Relaxed structures from a DFT study of interstitial H at the I1 stacking fault on (0001) in InN (P63mc)

They can include metastable forms and reference structures, such as a clean host or a free molecule. Learned potentials proposed many of the starting structures, and made any amorphous part.

A guest at one site (HIn108N108, charge +1), relaxed in r2SCAN:
217
Lattice="10.6427 -6.1446 0 0 12.2892 0 -1.7738 1.0241 25.7689" pbc="T T T"
N 2.034 3.223 2.024
N 5.283 -3.048 2.137
N 8.87 3.029 2.137
N 5.362 3.079 2.145
N 3.572 6.178 2.145
N 8.806 -3.07 2.155
N 3.539 0.002 2.15
N 7.097 -0.016 2.155
H 1.176 2.728 2.247
N -0.003 6.137 2.15
N 7.1 6.149 2.161
N 1.76 9.228 2.155
N -0.03 12.235 2.155
In 5.32 5.121 2.849
In 1.778 -1.024 2.867
In 5.318 -1.018 2.853
In 8.87 -1.019 2.867
In 3.639 2.025 2.861
In 7.105 2.024 2.852
In 8.818 5.031 2.852
In 1.798 5.212 2.861
In 0.003 8.188 2.853
In 3.531 8.214 2.852
In 6.991 8.195 2.852
In 10.166 -4.371 3.066
N 5.314 -1.026 5.02
N 8.863 -1.025 5.03
N 3.54 2.045 5.015
N 7.088 2.046 5.019
N 1.766 5.117 5.015
N 5.317 5.119 5.016
N 8.864 5.115 5.019
N -0.006 8.189 5.02
N 3.541 8.189 5.019
N 7.088 8.193 5.019
N 1.769 11.262 5.03
N -0.043 2.024 5.098
In 3.543 -0.004 5.729
In 7.084 0.002 5.726
In 1.771 3.072 5.707
In 5.319 3.074 5.724
In 8.861 3.06 5.73
In -0.006 6.144 5.729
In 3.547 6.143 5.724
In 7.088 6.141 5.724
In 1.769 9.207 5.726
In 5.306 9.218 5.73
In 8.82 -3.045 5.784
In -0.001 12.234 5.784
N 8.855 -3.071 7.925
N 3.541 -0.002 7.89
N 7.089 -0.002 7.888
N 1.762 3.067 7.869
N 5.313 3.07 7.885
N 8.862 3.069 7.891
N -0.006 6.142 7.89
N 3.54 6.14 7.885
N 7.09 6.143 7.887
N 1.768 9.214 7.889
N 5.314 9.214 7.891
N -0.007 12.278 7.925
In 5.316 -1.026 8.591
In 8.862 -1.014 8.604
In -0.004 2.047 8.595
In 3.538 2.047 8.585
In 7.086 2.046 8.589
In 1.768 5.114 8.585
In 5.314 5.118 8.587
In 8.853 5.112 8.604
In -0.005 8.191 8.591
In 3.54 8.188 8.589
In 7.079 8.185 8.604
In 1.778 11.256 8.604
N 3.542 2.049 10.748
N 1.771 5.117 10.748
N 5.318 5.12 10.75
N 5.318 -1.025 10.754
N 8.866 -1.022 10.762
N -0.002 2.048 10.756
N 7.091 2.047 10.752
N 8.863 5.118 10.763
N -0.003 8.192 10.754
N 3.544 8.191 10.752
N 7.089 8.19 10.762
N 1.773 11.263 10.762
In 5.317 3.072 11.45
In 8.865 -3.073 11.454
In 3.546 0.002 11.454
In 7.09 0 11.456
In 1.771 3.072 11.455
In 8.865 3.068 11.455
In 0 6.144 11.454
In 3.544 6.142 11.45
In 7.089 6.142 11.459
In 1.771 9.213 11.456
In 5.315 9.217 11.455
In -0.003 12.288 11.454
N 5.32 -3.071 13.625
N 8.869 -3.071 13.624
N -0.001 0.001 13.625
N 3.548 0.003 13.624
N 7.095 0.001 13.626
N 1.774 3.074 13.625
N 5.321 3.073 13.621
N 8.869 3.071 13.625
N 0.001 6.145 13.625
N 3.547 6.145 13.622
N 7.094 6.145 13.628
N 1.774 9.217 13.626
In 8.868 -5.119 14.323
In 3.547 -2.046 14.322
In 7.095 -2.048 14.323
In 1.773 1.025 14.323
In 5.322 1.026 14.322
In 8.87 1.023 14.323
In 0 4.097 14.323
In 3.548 4.097 14.322
In 7.095 4.096 14.322
In 1.774 7.169 14.323
In 5.32 7.17 14.322
In 0 10.242 14.321
N 8.871 -5.117 16.49
N 3.552 -2.045 16.489
N 7.099 -2.047 16.49
N 1.776 1.027 16.49
N 5.325 1.027 16.488
N 8.872 1.026 16.491
N 0.003 4.099 16.491
N 3.551 4.098 16.489
N 7.098 4.1 16.488
N 1.776 7.172 16.49
N 5.325 7.172 16.489
N 0.003 10.244 16.488
In 5.325 -3.069 17.178
In 8.872 -3.07 17.181
In 0.002 0.003 17.176
In 3.551 0.003 17.176
In 7.098 0.001 17.176
In 1.777 3.075 17.178
In 5.326 3.075 17.176
In 8.872 3.076 17.175
In 0.003 6.147 17.179
In 3.552 6.148 17.174
In 7.098 6.148 17.178
In 1.777 9.221 17.175
N 5.329 -3.068 19.349
N 0.003 0.005 19.346
N 3.555 0.004 19.345
N 7.1 0.002 19.346
N 5.331 3.075 19.345
N 8.875 3.079 19.345
N 7.102 6.15 19.349
N 3.557 6.151 19.343
N 1.781 9.225 19.345
N 8.876 -3.068 19.353
N 1.781 3.077 19.35
N 0.007 6.149 19.351
In 8.875 -5.116 20.035
In 3.555 -2.043 20.032
In 7.101 -2.044 20.035
In 1.78 1.024 20.025
In 5.328 1.028 20.031
In 8.871 1.031 20.025
In 0.007 4.101 20.035
In 3.559 4.103 20.023
In 7.102 4.102 20.032
In 1.785 7.177 20.023
In 5.329 7.174 20.033
In 0.006 10.246 20.03
N 8.876 -5.114 22.211
N 3.559 -2.042 22.205
N 7.104 -2.044 22.211
N 1.782 1.02 22.197
N 5.331 1.028 22.203
N 8.869 1.034 22.197
N 0.013 4.105 22.215
N 3.567 4.107 22.194
N 7.106 4.104 22.205
N 1.792 7.182 22.194
N 5.331 7.175 22.207
N 0.007 10.249 22.203
In 5.328 -3.068 22.89
In 8.877 -3.067 22.885
In 0.008 0.005 22.89
In 3.558 0.006 22.886
In 7.103 0.006 22.89
In 1.801 3.07 22.857
In 5.334 3.076 22.883
In 8.878 3.079 22.885
In 7.101 6.15 22.89
In 0.011 6.171 22.857
In 3.557 6.151 22.885
In 1.782 9.227 22.883
N 1.818 3.066 25.029
N 0.016 6.187 25.028
N 5.331 -3.067 25.069
N 8.896 -3.056 25.077
N 0.004 0.011 25.069
N 3.556 0.01 25.06
N 7.106 -0.001 25.069
N 5.338 3.07 25.056
N 8.881 3.076 25.06
N 3.557 6.151 25.062
N 7.104 6.152 25.069
N 1.779 9.233 25.056
In 0.059 4.131 25.612
In 3.551 -2.036 25.733
In 7.107 -2.046 25.739
In -1.767 1.035 25.739
In 1.782 1.03 25.742
In 5.33 1.026 25.749
In 3.573 4.101 25.74
In 7.107 4.095 25.733
In -1.765 7.174 25.742
In 1.79 7.19 25.74
In 0.005 10.249 25.749
In 5.328 7.173 25.75

A guest at one site (HIn108N108, charge +1), relaxed in r2SCAN:
217
Lattice="10.6427 -6.1446 0 0 12.2892 0 -1.7738 1.0241 25.7689" pbc="T T T"
H 1.776 3.073 1.424
N 5.323 -3.07 2.156
N 8.87 -3.072 2.157
N 0 0.002 2.157
N 3.55 0.002 2.157
N 7.1 0 2.158
N 5.323 3.073 2.157
N 8.87 3.074 2.156
N 0.002 6.148 2.157
N 3.548 6.148 2.157
N 7.093 6.145 2.159
N 1.775 9.223 2.159
N 1.775 3.074 2.44
In 1.775 -1.021 2.864
In 5.329 -1.028 2.859
In 8.871 -1.022 2.864
In -0.065 2.012 2.921
In 3.616 2.012 2.921
In 7.104 2.048 2.859
In 5.322 5.122 2.864
In 8.864 5.117 2.859
In 1.775 5.199 2.92
In -0.001 8.203 2.859
In 3.551 8.203 2.859
In 7.088 8.193 2.859
N 7.097 -4.094 5.024
N 1.775 -1.021 5.028
N 5.322 -1.022 5.024
N 8.871 -1.023 5.028
N 7.096 2.051 5.024
N 5.322 5.122 5.028
N 8.871 5.122 5.024
N 0.001 8.194 5.024
N 3.549 8.194 5.024
N -0.008 2.044 5.066
N 3.558 2.044 5.067
N 1.775 5.133 5.066
In 5.323 -3.07 5.725
In 8.859 -3.066 5.743
In 3.55 -0.01 5.744
In 7.095 0.003 5.724
In 1.775 3.074 5.737
In 5.333 3.079 5.744
In 8.87 3.074 5.725
In 7.098 6.147 5.725
In -0.008 6.153 5.743
In 3.558 6.153 5.743
In 1.775 9.217 5.725
In 0 12.279 5.743
N 5.323 -3.071 7.89
N 8.867 -3.069 7.903
N 3.548 -0.002 7.904
N 7.096 0.002 7.889
N 1.774 3.074 7.899
N 5.326 3.076 7.904
N 8.87 3.073 7.89
N -0.002 6.147 7.903
N 3.552 6.148 7.903
N 7.097 6.146 7.89
N 1.775 9.217 7.89
N 0.001 12.287 7.903
In 7.094 -4.096 8.59
In 5.326 -1.024 8.591
In 8.867 -1.021 8.595
In 0 2.049 8.59
In 3.549 2.049 8.59
In 7.099 2.048 8.591
In 1.775 5.123 8.59
In 5.326 5.124 8.595
In 8.867 5.12 8.591
In 0.001 8.197 8.59
In 3.549 8.197 8.591
In 1.774 11.262 8.595
N 7.097 -4.095 10.756
N 1.774 -1.025 10.759
N 5.324 -1.022 10.756
N 8.869 -1.023 10.759
N 0.001 2.049 10.756
N 7.096 2.048 10.756
N 3.547 2.05 10.755
N 1.775 5.122 10.756
N 5.324 5.124 10.759
N 8.87 5.12 10.756
N 0.001 8.193 10.756
N 3.55 8.195 10.756
In 5.324 -3.07 11.449
In 0 0.002 11.45
In 3.547 0.002 11.446
In 1.774 3.074 11.45
In 5.321 3.074 11.446
In 8.87 3.071 11.449
In 3.548 6.146 11.45
In 7.098 6.147 11.45
In 1.775 9.216 11.45
In 8.87 -3.071 11.45
In 7.096 0.001 11.453
In 0.001 6.145 11.45
N 5.325 -3.069 13.622
N 8.872 -3.07 13.625
N 0.001 0.004 13.626
N 3.546 0.002 13.621
N 7.098 0 13.628
N 1.772 3.075 13.625
N 5.32 3.075 13.621
N 8.87 3.07 13.622
N 0.001 6.143 13.625
N 3.546 6.145 13.626
N 7.099 6.147 13.623
N 1.775 9.214 13.623
In 8.87 -5.116 14.32
In 3.548 -2.047 14.309
In 7.099 -2.049 14.32
In 1.775 1.028 14.319
In 5.321 1.026 14.308
In 8.873 1.024 14.32
In 0.001 4.097 14.323
In 3.546 4.096 14.319
In 7.096 4.097 14.309
In 1.772 7.168 14.32
In 5.322 7.17 14.308
In 0.001 10.242 14.308
N 8.869 -5.113 16.493
N 7.1 -2.051 16.493
N 3.548 -2.047 16.477
N 1.776 1.031 16.492
N 5.322 1.026 16.476
N 8.875 1.023 16.493
N 0.001 4.098 16.498
N 3.544 4.094 16.492
N 7.096 4.098 16.477
N 1.769 7.168 16.493
N 5.322 7.17 16.476
N 0.001 10.242 16.476
In 8.874 -3.069 17.188
In 3.552 0 17.161
In 7.093 0.003 17.159
In 1.771 3.076 17.187
In 5.325 3.071 17.161
In 8.87 3.078 17.161
In 0.001 6.141 17.188
In 3.551 6.147 17.159
In 7.092 6.144 17.16
In 1.774 9.222 17.16
In 5.319 9.216 17.161
In 0.001 12.287 17.159
N 3.556 -0.002 19.331
N 7.088 0.007 19.329
N 5.329 3.07 19.331
N 8.87 3.082 19.331
N 7.089 6.143 19.331
N 3.557 6.151 19.329
N 1.775 9.227 19.331
N 5.315 9.215 19.331
N 0.001 12.281 19.329
N 8.876 -3.067 19.376
N 1.769 3.078 19.375
N 0.001 6.14 19.376
In 3.548 -2.046 20.022
In 7.077 -2.037 20.002
In 1.776 1.005 20.002
In 5.318 1.028 20.026
In 8.853 1.038 20.002
In 3.567 4.107 20.002
In 7.096 4.098 20.022
In 8.868 7.15 20.002
In 1.792 7.182 20.002
In 5.326 7.173 20.026
In 0.001 10.238 20.026
In 0.001 4.098 20.075
N 3.549 -2.046 22.194
N 7.059 -2.031 22.173
N 1.781 0.987 22.174
N 5.319 1.028 22.199
N 8.839 1.051 22.173
N 3.586 4.113 22.173
N 7.096 4.099 22.194
N 8.864 7.131 22.173
N 1.806 7.196 22.173
N 5.326 7.173 22.199
N 0.001 10.239 22.199
N 0.001 4.099 22.331
In 8.781 -3.121 22.791
In 1.864 3.023 22.792
In 0.001 6.25 22.791
In 3.56 -0.01 22.893
In 7.09 0.006 22.888
In 5.338 3.071 22.893
In 8.865 3.09 22.893
In 7.085 6.135 22.893
In 3.555 6.15 22.888
In 1.78 9.235 22.893
In 5.307 9.216 22.893
In 0.001 12.284 22.888
N 8.823 -3.097 24.999
N 1.822 3.047 24.999
In 0.001 4.099 25.041
N 0.001 6.201 24.999
N 5.323 -3.07 25.064
N 0.001 0.006 25.059
N 3.549 0.003 25.064
N 7.099 0.001 25.059
N 5.322 3.074 25.064
N 8.871 3.075 25.064
N 3.546 6.145 25.059
N 7.096 6.147 25.064
N 1.775 9.219 25.064
In 3.549 -2.046 25.759
In 7.089 -2.04 25.76
In 1.774 1.018 25.76
In 5.322 1.026 25.759
In 8.862 1.03 25.76
In 3.556 4.104 25.76
In 7.096 4.099 25.759
In 1.783 7.174 25.76
In 5.323 7.171 25.759
In 0.001 10.243 25.759
In -1.771 13.307 25.76

A guest at one site (HIn108N108, charge +1), relaxed in r2SCAN:
217
Lattice="10.6427 -6.1446 0 0 12.2892 0 -1.7738 1.0241 25.7689" pbc="T T T"
N 5.328 -3.07 2.16
N 8.875 -3.068 2.161
N 0.006 0.004 2.161
N 3.554 0.005 2.167
N 7.103 0.002 2.16
N 1.78 3.076 2.167
N 5.328 3.077 2.168
N 8.878 3.078 2.161
N 0.005 6.15 2.161
N 3.553 6.151 2.159
N 7.104 6.15 2.161
N 1.78 9.221 2.161
In 7.102 -4.091 2.846
In 1.778 -1.021 2.845
In 5.33 -1.022 2.842
In 8.877 -1.021 2.846
In 7.107 2.05 2.839
In 0.004 2.051 2.845
In 1.779 5.128 2.842
In 5.328 5.131 2.839
In 8.876 5.125 2.848
In 0.008 8.197 2.846
In 3.554 8.198 2.846
In 3.554 2.052 2.851
N 7.105 -4.089 5.02
N 1.779 -1.021 5.019
N 5.334 -1.023 5.016
N 8.879 -1.02 5.02
N 7.115 2.049 5.013
N 0.005 2.052 5.019
N 3.559 2.056 5.036
N 1.781 5.132 5.016
N 5.332 5.138 5.013
N 8.88 5.128 5.022
N 0.011 8.199 5.02
N 3.556 8.2 5.02
In 5.331 -3.07 5.703
In 8.877 -3.066 5.705
In 0.01 0.006 5.709
In 3.558 -0.008 5.686
In 7.105 0.002 5.7
In 1.771 3.086 5.685
In 5.35 3.09 5.666
In 8.883 3.08 5.702
In 0.006 6.152 5.703
In 3.554 6.153 5.7
In 7.108 6.154 5.702
In 1.783 9.221 5.705
N 5.331 -3.068 7.879
N 8.882 -3.066 7.881
N 0.015 0.01 7.887
N 3.564 0.006 7.87
N 7.104 0.002 7.876
N 1.786 3.085 7.87
N 5.374 3.104 7.852
N 8.883 3.081 7.878
N 0.008 6.152 7.879
N 3.553 6.153 7.876
N 7.109 6.154 7.877
N 1.785 9.227 7.881
In 3.604 2.082 8.397
In 7.121 2.047 8.55
In 5.332 5.145 8.55
In 7.106 -4.089 8.562
In 1.788 -1.018 8.566
In 5.334 -1.023 8.562
In 8.88 -1.019 8.565
In 0.012 2.059 8.566
In 1.78 5.133 8.562
In 8.881 5.129 8.564
In 0.011 8.2 8.562
In 3.556 8.201 8.565
H 2.547 1.473 10.325
N 5.354 -1.051 10.737
N 1.79 -1.011 10.746
N 8.874 -1.029 10.738
N 3.386 1.956 10.681
N 7.062 2.036 10.728
N 0.019 2.058 10.746
N 5.294 5.1 10.728
N 8.869 5.122 10.737
N 1.766 5.165 10.737
N -0.016 8.207 10.734
N 3.545 8.201 10.738
N 7.099 8.174 10.734
In 8.861 -3.079 11.437
In 0 0.001 11.445
In 7.109 -0.012 11.446
In 5.356 3.094 11.443
In 8.857 3.078 11.435
In 7.093 6.134 11.435
In -0.02 6.171 11.443
In 3.543 6.165 11.446
In 1.763 9.215 11.437
In 5.333 9.188 11.443
In 3.603 -0.14 11.526
In 1.679 3.192 11.527
N 8.859 -3.079 13.61
N 7.089 -0.004 13.615
N 5.283 3.052 13.584
N 8.85 3.068 13.605
N -0.01 6.142 13.614
N 3.54 6.144 13.615
N 7.081 6.133 13.605
N 1.762 9.213 13.61
N 5.313 9.211 13.614
N -0.009 12.286 13.613
N 3.545 -0.015 13.657
N 1.758 3.08 13.657
In 7.086 -2.055 14.322
In 1.759 1.017 14.328
In 5.324 1.013 14.337
In 8.861 1.023 14.324
In -0.032 4.104 14.347
In 3.538 4.106 14.337
In 7.079 4.088 14.313
In 1.763 7.166 14.322
In 5.316 7.165 14.324
In 8.856 7.161 14.317
In -0.014 10.235 14.317
In 3.537 10.211 14.346
N 7.087 -2.051 16.485
N 1.767 1.021 16.487
N 5.316 1.023 16.492
N 8.862 1.022 16.486
N -0.012 4.095 16.501
N 3.543 4.094 16.492
N 7.08 4.089 16.472
N 1.766 7.165 16.485
N 5.315 7.165 16.486
N 8.86 7.164 16.48
N -0.01 10.237 16.481
N 3.539 10.233 16.501
In 8.857 -3.08 17.19
In 3.54 -0.003 17.187
In 7.091 -0.005 17.189
In 1.766 3.069 17.187
In 5.314 3.069 17.195
In 8.858 3.071 17.181
In -0.007 6.146 17.191
In 3.541 6.145 17.189
In 7.087 6.138 17.181
In 1.761 9.212 17.19
In 5.318 9.212 17.191
In -0.009 12.285 17.183
N 8.863 3.072 19.345
N 7.092 6.141 19.346
N -0.004 12.288 19.347
N 8.864 -3.075 19.352
N 3.544 -0.001 19.35
N 7.092 -0.002 19.352
N 1.77 3.071 19.35
N 5.317 3.071 19.355
N -0.004 6.145 19.353
N 3.544 6.144 19.352
N 1.768 9.215 19.352
N 5.319 9.215 19.353
In 7.092 -2.05 20.048
In 1.769 1.023 20.045
In 5.318 1.022 20.048
In 8.865 1.025 20.046
In -0.004 4.095 20.045
In 3.543 4.096 20.048
In 7.092 4.095 20.048
In 1.77 7.168 20.049
In 5.319 7.166 20.046
In 8.865 7.166 20.045
In -0.006 10.241 20.045
In 3.543 10.239 20.045
N 8.869 -5.121 22.211
N 3.547 -2.047 22.211
N 7.095 -2.048 22.213
N 1.773 1.025 22.212
N 5.321 1.025 22.214
N 8.869 1.025 22.212
N 0 4.096 22.212
N 3.547 4.097 22.214
N 7.095 4.097 22.213
N 1.774 7.169 22.214
N 5.321 7.168 22.212
N -0.001 10.242 22.211
In 5.321 -3.072 22.902
In 8.87 -3.072 22.904
In 0 0.001 22.904
In 3.547 0 22.904
In 7.095 0.001 22.903
In 1.773 3.073 22.905
In 5.321 3.073 22.905
In 8.869 3.073 22.904
In -0.001 6.144 22.904
In 3.548 6.145 22.905
In 7.096 6.145 22.904
In 1.773 9.218 22.902
N 5.325 -3.07 25.071
N 8.873 -3.07 25.073
N 0.004 0.003 25.073
N 3.55 0.002 25.073
N 7.099 0.002 25.071
N 1.777 3.075 25.075
N 5.324 3.075 25.074
N 8.873 3.075 25.072
N 0.003 6.146 25.073
N 3.551 6.146 25.074
N 7.099 6.147 25.072
N 1.777 9.22 25.07
In 3.551 -2.047 25.758
In 7.098 -2.046 25.758
In -1.77 1.026 25.759
In 1.777 1.027 25.762
In 5.325 1.025 25.757
In 0.003 4.098 25.762
In 3.55 4.098 25.763
In 7.1 4.1 25.759
In -1.771 7.171 25.759
In 1.776 7.172 25.757
In 5.326 7.172 25.759
In 0.003 10.243 25.759

A guest at one site (HIn108N108, charge +1), relaxed in r2SCAN:
217
Lattice="10.6427 -6.1446 0 0 12.2892 0 -1.7738 1.0241 25.7689" pbc="T T T"
H 2.773 3.649 1.742
N 8.901 -3.058 2.142
N 0.028 0.021 2.142
N 3.556 -0.042 2.15
N 8.865 3.093 2.149
N 1.933 3.164 2.097
N -0.032 6.173 2.15
N 5.338 9.203 2.149
N 7.089 0.007 2.155
N 5.3 3.065 2.163
N 3.53 6.131 2.163
N 7.093 6.143 2.155
N 1.777 9.208 2.155
In 7.108 -4.1 2.847
In 7.103 2.058 2.849
In 8.871 5.134 2.847
In 3.56 8.195 2.85
In 5.34 -1.05 2.855
In 8.856 -1.009 2.858
In 3.641 1.929 2.941
In -0.034 2.029 2.851
In 5.32 5.12 2.863
In 1.717 5.262 2.941
In -0.013 8.222 2.855
In 1.78 11.246 2.858
N 7.117 -4.09 5.012
N 1.784 -1.022 5.021
N 5.33 -1.023 5.02
N 8.875 -1.016 5.021
N 0.038 2.07 4.986
N 7.105 2.057 5.017
N 5.329 5.125 5.027
N 8.885 5.136 5.012
N 0.006 8.2 5.02
N 3.56 8.198 5.017
N 3.563 2.038 5.067
N 1.773 5.14 5.067
In 5.337 -3.072 5.72
In 8.884 -3.061 5.716
In 0.017 0.008 5.716
In 7.099 0.009 5.722
In 1.795 3.085 5.738
In 5.344 3.083 5.74
In 8.877 3.086 5.72
In 3.568 6.16 5.74
In 7.108 6.152 5.718
In 1.783 9.216 5.723
In 3.558 -0.022 5.751
In -0.015 6.165 5.751
N 5.332 -3.069 7.883
N 8.882 -3.07 7.877
N 0.009 0.011 7.877
N 3.555 -0.001 7.905
N 7.102 0.005 7.886
N 1.782 3.078 7.893
N 5.331 3.078 7.897
N 8.876 3.08 7.883
N 7.103 6.15 7.881
N 0.002 6.152 7.905
N 3.556 6.151 7.897
N 1.781 9.221 7.886
In 7.106 -4.093 8.582
In 1.776 -1.022 8.59
In 5.333 -1.024 8.592
In 8.871 -1.023 8.59
In 0.008 2.054 8.593
In 3.557 2.051 8.592
In 7.106 2.052 8.59
In 1.781 5.128 8.592
In 5.332 5.127 8.592
In 8.877 5.129 8.582
In 0.005 8.203 8.592
In 3.556 8.201 8.59
N 7.101 -4.093 10.746
N 8.874 5.125 10.746
N 1.775 -1.022 10.752
N 5.327 -1.022 10.754
N 8.872 -1.023 10.752
N 0.004 2.051 10.753
N 3.551 2.051 10.754
N 7.101 2.051 10.753
N 1.778 5.124 10.754
N 5.327 5.124 10.754
N 0.004 8.197 10.754
N 3.552 8.197 10.753
In 3.551 0.002 11.449
In 0.003 6.147 11.449
In 7.101 6.149 11.449
In 5.328 -3.071 11.45
In 8.872 -3.07 11.453
In 0.003 0.003 11.452
In 7.099 0.003 11.453
In 1.778 3.076 11.453
In 5.326 3.075 11.45
In 8.873 3.077 11.45
In 3.552 6.148 11.45
In 1.778 9.219 11.452
N 5.323 -3.072 13.622
N 8.869 -3.072 13.624
N 0 0.001 13.624
N 3.547 0 13.621
N 7.096 0 13.624
N 1.773 3.073 13.624
N 5.321 3.073 13.622
N 8.869 3.074 13.622
N -0.001 6.145 13.622
N 3.547 6.145 13.622
N 7.096 6.146 13.621
N 1.774 9.217 13.623
In 8.868 -5.12 14.322
In 3.548 -2.048 14.318
In 7.095 -2.048 14.321
In 1.774 1.025 14.32
In 5.32 1.025 14.318
In 8.869 1.025 14.32
In -0.001 4.097 14.322
In 3.547 4.097 14.32
In 7.094 4.097 14.318
In 1.773 7.168 14.32
In 5.321 7.168 14.318
In 0 10.241 14.319
N 7.092 -2.051 16.49
N 1.77 1.023 16.489
N 5.317 1.023 16.486
N 8.866 1.022 16.489
N -0.004 4.095 16.49
N 3.543 4.094 16.489
N 7.091 4.094 16.486
N 1.769 7.166 16.489
N 5.317 7.166 16.486
N 8.865 7.167 16.49
N -0.004 10.239 16.487
N 3.544 10.239 16.486
In 8.865 -3.074 17.179
In 3.544 -0.003 17.174
In 7.091 -0.001 17.173
In 1.77 3.071 17.178
In 5.317 3.07 17.174
In 8.865 3.071 17.174
In -0.004 6.142 17.178
In 3.544 6.143 17.174
In 7.09 6.142 17.174
In 1.77 9.215 17.174
In 5.316 9.214 17.174
In -0.003 12.286 17.174
N 3.542 -0.005 19.345
N 7.086 -0.002 19.344
N 5.314 3.068 19.345
N 8.861 3.07 19.345
N 3.541 6.141 19.345
N 7.085 6.139 19.345
N 1.767 9.213 19.345
N 5.311 9.211 19.345
N -0.006 12.283 19.344
N 8.861 -3.077 19.353
N 1.766 3.069 19.351
N -0.007 6.14 19.352
In 7.082 -2.05 20.023
In 1.767 1.017 20.027
In 5.313 1.021 20.03
In 8.859 1.022 20.027
In -0.007 4.092 20.036
In 3.543 4.094 20.029
In 7.087 4.091 20.031
In 1.769 7.166 20.029
In 5.313 7.164 20.032
In 8.861 7.158 20.024
In -0.007 10.235 20.03
In 3.539 10.237 20.031
N 7.074 -2.049 22.198
N 1.766 1.012 22.2
N 5.31 1.02 22.204
N 8.855 1.023 22.2
N -0.013 4.089 22.22
N 3.542 4.093 22.203
N 7.084 4.089 22.205
N 1.768 7.165 22.203
N 5.309 7.162 22.207
N 8.857 7.151 22.198
N -0.009 10.233 22.204
N 3.535 10.235 22.205
In 8.839 -3.09 22.851
In 3.54 -0.008 22.888
In 7.084 -0.002 22.884
In 1.775 3.059 22.869
In 5.312 3.066 22.89
In 8.859 3.07 22.888
In 3.537 6.138 22.894
In 7.081 6.135 22.886
In -0.011 6.153 22.869
In 1.764 9.212 22.89
In 5.306 9.209 22.886
In -0.008 12.28 22.884
N 8.815 -3.103 25.037
N 3.539 -0.007 25.063
N 7.084 -0.001 25.06
N 1.761 3.061 25.054
N 5.306 3.067 25.066
N 8.859 3.068 25.063
N -0.017 6.139 25.053
N 3.531 6.135 25.072
N 7.079 6.136 25.062
N 1.762 9.206 25.066
N 5.306 9.208 25.062
N -0.006 12.281 25.06
In -0.057 4.063 25.581
In 7.068 -2.046 25.733
In 1.766 1.013 25.744
In 8.855 1.023 25.744
In 7.083 4.089 25.745
In 8.857 7.144 25.733
In 5.307 7.161 25.75
In 3.535 10.234 25.745
In 5.309 1.02 25.75
In 3.535 4.086 25.752
In 1.758 7.163 25.752
In -0.009 10.233 25.75
